Relaxed structures from a DFT study of these cases:
- cleavage on the (10-10) plane of Co (P63/mmc)
- the (10-10) surface of Co (P63/mmc); cut between atomic planes 1.42 Å apart

They can include metastable forms, forms that only their symmetry keeps from distorting, and reference structures, such as a clean host or a free molecule. Many lattices were held, and may come from another functional. Learned potentials proposed many of the starting structures, and made any amorphous part.

A slab (16 Co atoms, net moment 26 μB), relaxed in PBEsol with the first 4 atoms held:
16
Lattice="2.4573 0 0 0 3.9688 0 0 0 28.8" pbc="T T F"
Co 1.229 0.992 12.634
Co 1.229 2.977 14.053
Co 0 0.992 14.762
Co 0 2.977 16.181
Co 0 0.992 6.384
Co 0 2.977 7.61
Co 1.229 0.992 8.402
Co 1.229 2.977 9.779
Co 0 0.992 10.517
Co 0 2.977 11.92
Co 1.229 0.992 16.895
Co 1.229 2.977 18.298
Co 0 0.992 19.036
Co 0 2.977 20.414
Co 1.229 0.992 21.205
Co 1.229 2.977 22.431

A slab (16 Co atoms, net moment 25.8 μB), relaxed in PBEsol with the first 4 atoms held:
16
Lattice="2.4573 0 0 0 3.9688 0 0 0 28.1" pbc="T T F"
Co 1.229 2.976 12.634
Co 0 0.992 13.343
Co 0 2.976 14.762
Co 1.229 0.992 15.471
Co 2.454 2.988 6.33
Co 1.223 1.003 6.946
Co 1.227 2.986 8.381
Co 2.455 1.001 9.079
Co 2.454 2.981 10.513
Co 1.225 0.996 11.212
Co 1.232 2.972 16.894
Co 0.004 0.986 17.593
Co 0.002 2.967 19.027
Co 1.23 0.982 19.724
Co 1.234 2.965 21.159
Co 0.004 0.98 21.775
